Relaxed structures from a DFT study of interstitial H in amorphous In-Ga-Zn oxide (In:Ga:Zn = 3:1:2)

They can include metastable forms and reference structures, such as a clean host or a free molecule. Learned potentials proposed many of the starting structures, and made any amorphous part.

A periodic cell (Ga12HIn36O96Zn24, charge -1), relaxed in r2SCAN:
169
Lattice="12.9662 0 0 0 12.9662 0 0 0 12.9662" pbc="T T T"
O 3.885 3.674 0.024
Zn 4.558 6.983 0.032
Ga 0.614 0.44 0.106
O 6.838 8.648 0.126
In 10.409 2.247 0.212
Ga 8.928 11.774 0.229
In 12.137 5.415 0.641
Zn 7.524 1.939 0.827
O 1.018 4.479 0.846
Zn 3.909 0.003 0.898
O 5.993 5.842 0.889
Zn 8.647 4.918 1.024
O 4.915 11.145 1.051
O 12.617 12.159 1.053
O 2.083 0.467 1.22
In 10.912 9.364 1.249
O 7.569 12.743 1.359
Zn 4.924 4.339 1.523
In 0.785 10.511 1.484
In 3.547 9.649 1.7
O 10.518 4.741 1.836
O 11.785 7.301 1.763
O 4.542 7.902 1.824
O 1.579 8.453 1.788
O 9.79 11.25 1.84
O 9.27 1.876 1.944
O 6.208 2.909 1.854
In 6.866 7.652 1.927
O 9.13 8.446 1.97
Ga 1.704 4.191 2.557
O 3.392 4.993 2.619
O 8.158 5.933 2.574
In 6.027 11.877 2.679
O 4.424 0.509 2.762
H 11.268 1.123 2.873
In 10.073 6.792 2.916
Zn 0.474 7.32 2.894
O 12.086 10.195 2.919
O 2.345 10.909 2.914
In 11.529 12.315 2.923
Zn 8.724 0.332 3.008
O 6.906 9.82 2.954
Zn 10.034 3.278 3.083
In 2.158 0.527 3.297
O 0.484 5.4 3.32
O 1.456 2.592 3.433
In 5.634 2.027 3.616
In 4.003 6.708 3.636
In 8.937 10.069 3.58
O 6.111 7.033 3.872
O 6.964 0.418 4.038
In 7.116 5.083 4.196
O 0.2 0.031 4.285
O 8.469 3.405 4.284
O 9.677 12.05 4.275
Zn 2.027 9.565 4.373
O 10.055 8.495 4.525
Zn 12.84 1.981 4.596
O 11.387 3.303 4.565
O 5.456 3.841 4.584
O 10.782 5.865 4.612
O 3.805 8.65 4.63
O 5.225 11.183 4.642
Ga 12.36 4.904 4.715
O 0.594 8.21 4.683
In 5.977 9.125 4.732
Zn 11.866 9.32 4.716
O 2.841 0.548 5.25
O 7.761 10.372 5.549
O 3.636 6.106 5.627
In 6.769 12.24 5.807
In 9.578 3.847 5.919
O 8.119 5.693 5.929
O 1.757 10.775 5.861
In 3.629 11.712 5.903
O 11.636 10.647 6.08
O 0.313 5.545 6.16
In 10.148 7.026 6.215
In 0.24 12.165 6.324
O 0.292 2.486 6.442
In 4.298 4.294 6.37
Ga 0.543 7.342 6.39
In 9.969 11.943 6.396
O 6.178 8.056 6.559
In 2.254 1.859 6.813
In 4.042 7.864 6.786
O 8.286 0.193 6.861
O 4.399 2.268 6.877
O 11.88 7.99 6.97
O 11.508 0.165 7.088
O 5.17 12.532 7.141
O 10.467 5.149 7.221
Zn 7.932 9.443 7.237
Ga 7.115 6.528 7.258
O 1.956 7.936 7.418
O 3.862 10.055 7.386
O 8.811 7.778 7.545
O 9.877 2.57 7.625
O 2.405 3.888 7.616
O 5.742 5.174 7.551
Zn 1.938 9.911 7.739
Zn 11.899 1.9 7.787
Zn 0.529 4.558 7.813
O 1.468 0.227 7.882
In 11.506 9.717 8.146
O 9.54 10.562 8.058
Ga 8.693 1.291 8.281
O 0.356 10.721 8.344
In 5.42 1.325 8.415
O 6.711 10.06 8.673
Ga 10.424 4.266 8.809
O 7.241 2.245 8.919
O 4.392 7.511 8.858
In 4.891 11.116 8.89
O 12.171 3.615 8.951
O 0.557 6.177 9.143
O 7.215 6.619 9.151
Zn 2.753 3.437 9.435
In 2.427 7.029 9.511
Zn 9.143 7.388 9.458
O 9.091 0.043 9.619
In 5.337 5.558 9.571
In 0.452 12.408 9.592
O 6.025 12.669 9.647
In 8.284 10.983 9.799
O 11.916 1.118 9.883
O 4.005 1.964 9.905
O 10.484 5.971 9.862
O 11.438 8.531 9.915
O 3.001 11.518 9.904
In 6.193 8.392 10.001
O 3.347 5.174 10.138
O 9.355 3.557 10.156
Ga 12.141 6.821 10.159
O 11.574 11.472 10.329
O 8.297 8.868 10.433
O 1.915 8.748 10.577
Ga 10.621 0.037 10.661
Ga 7.713 2.958 10.655
Zn 3.139 0.324 10.807
In 12.585 2.837 10.929
O 1.585 3.245 10.947
O 6.304 4.17 10.932
O 4.932 9.912 10.955
Ga 3.056 10.105 11.114
O 5.539 6.885 11.291
Zn 11.462 9.866 11.343
O 1.309 0.09 11.387
Zn 9.76 4.998 11.491
Zn 6.351 12.881 11.513
In 4.972 2.562 11.744
O 6.946 1.722 11.845
O 7.565 11.41 11.847
O 12.753 6.623 11.923
O 11.332 4.058 12.15
Zn 6.893 5.761 12.112
O 4.547 0.485 12.165
In 2.319 4.743 12.171
Zn 8.602 8.434 12.341
O 9.896 0.257 12.363
O 8.732 6.355 12.434
O 2.745 6.734 12.451
O 9.83 10.01 12.481
In 1.205 8.104 12.575
Zn 6.033 10.287 12.618
O 12.391 1.788 12.797
O 8.639 3.448 12.753
O 12.596 9.487 12.897
O 2.472 10.121 12.872

A periodic cell (Ga12HIn36O96Zn24, charge -1), relaxed in HSE06:
169
Lattice="12.9662 0 0 0 12.9662 0 0 0 12.9662" pbc="T T T"
Zn 4.557 6.979 0.039
Ga 0.634 0.439 0.107
In 10.413 2.235 0.212
O 6.845 8.651 0.154
Ga 8.93 11.777 0.223
In 12.133 5.416 0.636
Zn 7.546 1.979 0.808
Zn 3.921 0.021 0.918
O 1.009 4.491 0.865
O 5.995 5.841 0.89
Zn 8.67 4.952 1.034
O 4.921 11.143 1.063
O 12.664 12.154 1.071
O 2.094 0.5 1.237
In 10.915 9.371 1.245
O 7.57 12.728 1.351
Zn 4.918 4.335 1.515
In 0.793 10.487 1.488
In 3.549 9.645 1.684
O 6.196 2.894 1.84
O 10.531 4.767 1.85
O 11.779 7.298 1.76
O 4.54 7.908 1.841
O 1.574 8.446 1.773
O 9.797 11.259 1.828
O 9.294 1.869 1.946
In 6.851 7.644 1.935
O 9.153 8.457 1.976
Ga 1.702 4.215 2.573
O 3.397 4.996 2.637
O 8.162 5.957 2.592
In 6.033 11.873 2.678
O 4.436 0.52 2.787
H 11.208 1.068 2.912
In 10.08 6.807 2.922
Zn 0.464 7.331 2.892
O 12.085 10.189 2.909
O 2.352 10.87 2.901
In 11.55 12.291 2.918
Zn 8.75 0.295 2.982
O 6.913 9.814 2.97
Zn 10.03 3.294 3.083
In 2.16 0.578 3.305
O 0.492 5.415 3.346
O 1.451 2.614 3.441
In 5.675 2.023 3.606
In 4.016 6.706 3.647
In 8.937 10.053 3.575
O 6.109 7.029 3.872
O 6.979 0.405 4.029
In 7.124 5.091 4.205
O 0.209 0.041 4.278
O 8.476 3.425 4.291
O 9.678 11.991 4.278
Zn 2.041 9.567 4.386
O 10.051 8.5 4.533
Zn 12.832 1.989 4.6
O 11.381 3.32 4.569
O 5.487 3.82 4.591
O 10.777 5.886 4.617
O 3.815 8.635 4.649
O 5.229 11.183 4.628
Ga 12.348 4.92 4.718
O 0.595 8.22 4.686
In 5.973 9.127 4.735
Zn 11.86 9.321 4.718
O 2.817 0.548 5.261
O 3.655 6.096 5.631
O 7.735 10.348 5.555
In 6.789 12.225 5.788
In 9.571 3.837 5.928
O 8.096 5.682 5.941
O 1.781 10.804 5.862
In 3.653 11.731 5.888
O 11.676 10.648 6.088
O 0.293 5.556 6.168
In 10.14 7.024 6.221
In 0.257 12.182 6.316
O 0.285 2.483 6.445
In 4.307 4.288 6.367
Ga 0.535 7.348 6.385
In 10 11.917 6.387
O 6.162 8.053 6.555
O 8.317 0.149 6.836
In 2.234 1.864 6.819
In 4.037 7.863 6.781
O 4.368 2.274 6.871
O 11.869 7.99 6.959
O 11.515 0.158 7.067
O 5.2 12.537 7.111
O 10.433 5.143 7.225
Zn 7.931 9.439 7.246
Ga 7.089 6.527 7.253
O 1.952 7.951 7.405
O 3.879 10.073 7.376
O 8.798 7.765 7.538
O 9.863 2.554 7.616
O 2.393 3.877 7.623
O 5.72 5.171 7.567
Zn 1.952 9.936 7.726
Zn 11.889 1.896 7.782
Zn 0.523 4.562 7.817
O 1.446 0.242 7.892
In 11.54 9.706 8.142
O 9.576 10.537 8.059
Ga 8.695 1.251 8.249
In 5.376 1.33 8.395
O 0.367 10.724 8.368
O 6.734 10.083 8.705
Ga 10.418 4.271 8.815
O 4.375 7.526 8.849
O 7.226 2.202 8.856
In 4.899 11.112 8.879
O 12.153 3.615 8.959
O 0.544 6.194 9.135
O 7.183 6.637 9.14
Zn 9.118 7.356 9.447
Zn 2.746 3.462 9.454
In 2.409 7.037 9.481
O 9.083 0.012 9.605
In 5.307 5.586 9.571
In 0.446 12.417 9.601
O 5.892 12.716 9.66
In 8.351 10.922 9.817
O 11.907 1.123 9.886
O 3.993 1.986 9.908
O 10.48 5.968 9.874
O 11.468 8.538 9.911
O 3.014 11.489 9.908
In 6.19 8.397 10.001
O 9.308 3.574 10.131
O 3.328 5.211 10.136
Ga 12.135 6.822 10.168
O 8.298 8.841 10.441
O 11.582 11.489 10.351
Ga 7.662 2.956 10.553
O 1.938 8.715 10.601
Ga 10.611 0.041 10.654
Zn 3.176 0.294 10.806
In 12.578 2.831 10.934
O 6.284 4.174 10.889
O 1.552 3.299 10.952
O 4.944 9.899 10.959
Ga 3.07 10.082 11.114
O 5.536 6.896 11.289
Zn 11.478 9.868 11.345
O 1.324 0.102 11.38
Zn 9.743 4.962 11.498
Zn 6.375 12.903 11.489
In 4.967 2.562 11.73
O 6.951 1.758 11.805
O 7.574 11.414 11.824
O 12.748 6.623 11.929
Zn 6.877 5.753 12.102
O 4.561 0.505 12.184
O 11.334 4.044 12.155
In 2.309 4.75 12.191
O 9.885 0.264 12.35
O 8.72 6.339 12.428
Zn 8.598 8.422 12.356
O 2.735 6.717 12.512
O 9.833 10.003 12.478
In 1.206 8.093 12.58
Zn 6.045 10.288 12.621
O 12.383 1.764 12.788
O 8.669 3.455 12.793
O 12.601 9.48 12.905
O 2.484 10.11 12.868
O 3.897 3.692 12.96

A periodic cell (Ga12HIn36O96Zn24, charge -1), relaxed in r2SCAN:
169
Lattice="12.9662 0 0 0 12.9662 0 0 0 12.9662" pbc="T T T"
Ga 0.721 0.476 0.068
Zn 4.533 7.011 0.064
O 6.728 8.634 0.091
Ga 8.934 11.844 0.197
In 10.534 2.134 0.406
O 8.71 3.085 0.49
Zn 7.306 1.775 0.68
In 12.154 5.4 0.666
O 0.998 4.406 0.875
O 5.947 5.822 0.927
Zn 3.954 0.112 0.958
Zn 8.696 4.903 1.104
O 4.934 11.209 1.108
O 12.638 12.285 1.094
O 2.125 0.542 1.243
In 10.914 9.437 1.173
O 9.213 8.295 1.417
O 7.671 12.917 1.441
Zn 4.872 4.313 1.529
In 0.765 10.585 1.51
O 11.873 7.331 1.7
In 3.53 9.726 1.73
O 6.022 2.747 1.778
O 4.524 7.969 1.837
O 9.757 11.188 1.777
O 10.56 4.804 1.917
In 6.805 7.656 1.905
O 1.58 8.551 1.854
O 10.375 1.376 2.438
H 7.653 3.221 2.541
Ga 1.712 4.191 2.586
O 3.394 4.994 2.647
O 8.161 6.078 2.583
In 6.06 11.937 2.711
In 10.105 6.881 2.815
O 4.398 0.486 2.876
Zn 0.484 7.34 2.899
O 6.984 9.845 2.947
O 12.059 10.256 2.87
O 2.32 11.004 2.944
In 11.436 12.408 2.865
Zn 10.164 3.302 3.139
Zn 8.706 0.603 3.151
In 2.089 0.505 3.303
O 0.542 5.44 3.329
O 8.155 3.338 3.379
O 1.522 2.611 3.52
In 3.959 6.758 3.611
In 8.942 10.243 3.61
In 5.54 2.059 3.677
O 6.063 7.085 3.869
O 6.963 0.483 4.089
O 0.027 0.137 4.187
In 7.129 5.166 4.179
O 9.985 8.578 4.225
O 9.723 12.153 4.26
Zn 1.987 9.571 4.353
O 11.486 3.359 4.548
O 10.911 6.087 4.542
O 5.48 3.91 4.563
O 3.792 8.71 4.609
Zn 11.801 9.277 4.624
O 5.285 11.186 4.641
Zn 12.901 2.06 4.693
Ga 12.356 4.981 4.692
O 0.557 8.233 4.686
In 6.009 9.131 4.724
O 2.644 0.46 5.291
O 3.59 6.16 5.601
O 7.849 10.411 5.617
O 1.752 10.783 5.84
In 6.803 12.248 5.833
O 8.048 5.856 5.858
In 3.644 11.706 5.863
In 9.475 3.275 6.018
O 11.625 10.576 6.03
O 0.318 5.538 6.161
In 4.248 4.332 6.311
In 10.048 6.779 6.259
In 0.239 12.15 6.293
Ga 0.488 7.337 6.379
In 10.002 11.861 6.412
O 0.262 2.512 6.573
O 6.142 8.167 6.592
O 4.37 2.254 6.677
In 2.231 1.865 6.835
In 4.003 7.905 6.758
O 8.349 0.075 6.922
O 11.774 7.881 6.918
O 11.525 0.146 7.01
O 5.195 12.51 7.127
O 10.267 4.896 7.179
Ga 7.04 6.597 7.225
O 3.871 10.075 7.347
O 1.903 7.989 7.389
Zn 7.969 9.505 7.362
O 5.674 5.218 7.511
O 8.81 7.782 7.55
O 2.423 3.908 7.584
Zn 1.942 9.965 7.729
Zn 0.472 4.493 7.771
O 1.477 0.217 7.886
Zn 11.937 1.796 7.928
O 9.956 2.352 7.974
In 11.541 9.6 8.081
O 9.628 10.498 8.186
In 5.273 1.351 8.313
O 0.32 10.717 8.295
Ga 8.724 1.059 8.409
O 7.193 2.061 8.79
Ga 10.364 4.162 8.837
O 4.332 7.586 8.849
O 6.835 10.115 8.904
In 4.905 11.019 8.893
O 12.149 3.659 9.025
O 0.507 6.19 9.06
O 7.122 6.654 9.117
Zn 2.658 3.537 9.438
In 2.339 7.086 9.433
Zn 9.072 7.248 9.431
In 5.22 5.631 9.519
In 0.597 12.358 9.629
O 3.939 2.087 9.825
O 10.474 5.933 9.849
O 2.869 11.389 9.837
O 5.394 12.795 9.766
O 9.102 12.845 9.789
O 11.974 1.125 9.916
O 11.502 8.518 9.919
O 3.245 5.279 10.143
Ga 12.135 6.784 10.149
In 6.198 8.391 10.119
In 8.622 10.704 10.14
O 9.198 3.633 10.239
Ga 7.544 2.962 10.378
O 11.764 11.545 10.439
O 8.332 8.625 10.6
Ga 10.712 0.038 10.734
Zn 3.334 0.216 10.712
O 1.862 8.691 10.668
O 6.203 4.177 10.804
In 12.561 2.875 10.966
O 1.549 3.314 10.967
O 4.875 9.916 10.979
Ga 2.993 10.075 11.137
O 5.465 6.85 11.306
Zn 11.56 9.877 11.284
O 1.475 0.117 11.393
Zn 6.344 12.92 11.403
Zn 9.785 5.006 11.5
O 6.916 1.796 11.69
In 4.876 2.598 11.675
O 12.776 6.568 11.909
O 7.46 11.475 11.929
Zn 6.764 5.649 12.116
O 4.576 0.563 12.226
O 11.259 4.018 12.229
In 2.264 4.805 12.188
O 9.791 10.308 12.179
O 9.936 0.309 12.413
O 8.602 6.117 12.463
Zn 8.585 8.298 12.5
O 2.693 6.737 12.68
In 1.161 8.095 12.653
Zn 5.98 10.321 12.65
O 12.477 1.8 12.794
O 3.88 3.766 12.933
O 12.595 9.545 12.896
O 2.452 10.177 12.904

A periodic cell (Ga12HIn36O96Zn24, charge -1), relaxed in HSE06:
169
Lattice="12.9662 0 0 0 12.9662 0 0 0 12.9662" pbc="T T T"
Ga 0.738 0.487 0.068
Zn 4.511 7.002 0.055
O 6.716 8.614 0.131
Ga 8.951 11.847 0.163
In 10.554 2.118 0.408
O 8.743 3.064 0.518
Zn 7.322 1.773 0.677
In 12.145 5.403 0.664
O 0.993 4.439 0.899
O 5.918 5.812 0.918
Zn 3.953 0.091 0.969
Zn 8.703 4.894 1.116
O 4.936 11.192 1.131
O 12.662 12.29 1.089
In 10.952 9.409 1.224
O 2.128 0.535 1.265
O 9.28 8.258 1.324
Zn 4.854 4.299 1.529
In 0.782 10.592 1.494
O 7.677 12.912 1.454
O 11.887 7.314 1.723
In 3.522 9.71 1.714
O 9.768 11.16 1.733
O 6.039 2.756 1.781
O 1.57 8.55 1.819
O 10.561 4.824 1.921
In 6.75 7.618 1.912
O 4.494 7.954 1.85
O 10.398 1.366 2.434
H 7.635 3.24 2.527
Ga 1.708 4.212 2.607
O 8.149 6.102 2.582
O 3.398 4.995 2.667
In 6.052 11.939 2.723
In 10.099 6.883 2.805
O 4.426 0.5 2.88
Zn 0.494 7.354 2.908
O 12.094 10.284 2.861
O 2.332 10.972 2.927
In 11.467 12.411 2.856
O 6.978 9.853 2.965
Zn 8.723 0.576 3.132
Zn 10.163 3.299 3.142
In 2.096 0.544 3.315
O 8.149 3.375 3.35
O 0.572 5.464 3.373
O 1.53 2.623 3.519
In 3.962 6.746 3.636
In 8.927 10.273 3.582
In 5.583 2.057 3.667
O 6.052 7.077 3.872
O 6.974 0.472 4.098
O 10.009 8.633 4.103
O 0.046 0.145 4.183
In 7.141 5.164 4.188
O 9.746 12.14 4.236
Zn 1.998 9.586 4.363
O 11.51 3.383 4.513
O 5.505 3.887 4.581
O 10.899 6.133 4.553
O 3.794 8.692 4.626
Zn 11.796 9.292 4.611
Zn 12.899 2.075 4.695
Ga 12.335 5.009 4.686
O 0.557 8.253 4.694
In 6.001 9.134 4.726
O 5.288 11.188 4.655
O 2.686 0.485 5.283
O 3.608 6.145 5.617
O 7.859 10.416 5.616
O 8.029 5.898 5.847
O 1.773 10.821 5.836
In 6.817 12.243 5.836
In 3.662 11.731 5.876
In 9.402 3.218 6.034
O 11.626 10.576 6.03
O 0.269 5.556 6.177
In 4.263 4.323 6.324
In 10.05 6.726 6.306
In 0.237 12.143 6.302
Ga 0.469 7.35 6.38
In 10.014 11.855 6.399
O 0.266 2.5 6.579
O 6.118 8.175 6.579
O 4.357 2.262 6.721
In 2.227 1.865 6.835
In 3.989 7.906 6.758
O 8.366 0.046 6.927
O 11.753 7.889 6.918
O 11.526 0.146 6.975
O 5.221 12.516 7.129
O 10.203 4.857 7.19
Ga 7.019 6.616 7.213
O 1.893 7.996 7.382
Zn 7.997 9.52 7.371
O 3.875 10.094 7.352
O 5.671 5.22 7.517
O 8.808 7.779 7.545
O 2.415 3.897 7.588
Zn 1.941 9.973 7.713
Zn 0.469 4.491 7.769
O 1.484 0.215 7.88
Zn 11.928 1.785 7.928
O 9.948 2.325 7.994
In 11.546 9.601 8.082
O 9.644 10.495 8.195
In 5.264 1.342 8.325
O 0.315 10.73 8.275
Ga 8.733 1.023 8.421
O 7.189 2.011 8.8
Ga 10.352 4.137 8.839
O 4.309 7.587 8.837
O 6.84 10.115 8.918
In 4.909 11.009 8.899
O 12.136 3.665 9.03
O 0.501 6.205 9.074
O 7.094 6.678 9.099
Zn 2.671 3.549 9.448
In 2.33 7.084 9.433
Zn 9.049 7.243 9.426
In 5.209 5.648 9.511
In 0.635 12.36 9.628
O 3.946 2.095 9.834
O 10.464 5.939 9.849
O 2.862 11.371 9.848
O 5.349 12.786 9.774
O 9.127 12.817 9.792
O 11.976 1.132 9.918
O 11.518 8.534 9.917
O 3.249 5.294 10.139
In 6.194 8.392 10.112
O 9.168 3.64 10.224
Ga 12.121 6.794 10.152
In 8.631 10.688 10.166
Ga 7.523 2.959 10.358
O 11.848 11.571 10.468
O 8.31 8.604 10.62
Ga 10.735 0.017 10.736
Zn 3.352 0.206 10.725
O 1.871 8.67 10.686
O 6.18 4.17 10.774
In 12.556 2.871 10.962
O 1.523 3.361 10.96
O 4.876 9.903 10.978
Ga 2.996 10.057 11.138
O 5.461 6.859 11.295
Zn 11.569 9.899 11.289
O 1.491 0.146 11.39
Zn 6.332 12.933 11.399
Zn 9.79 4.984 11.488
O 6.904 1.813 11.689
In 4.871 2.597 11.671
O 12.738 6.587 11.922
O 7.431 11.488 11.946
O 9.787 10.425 12.046
Zn 6.725 5.622 12.106
O 4.579 0.577 12.245
O 11.265 4.012 12.232
In 2.257 4.797 12.205
O 9.944 0.331 12.4
O 8.568 6.053 12.452
Zn 8.546 8.19 12.494
O 2.671 6.726 12.671
In 1.142 8.084 12.653
Zn 5.995 10.31 12.666
O 12.494 1.809 12.796
O 3.875 3.759 12.921
O 12.581 9.541 12.911
O 2.458 10.187 12.9
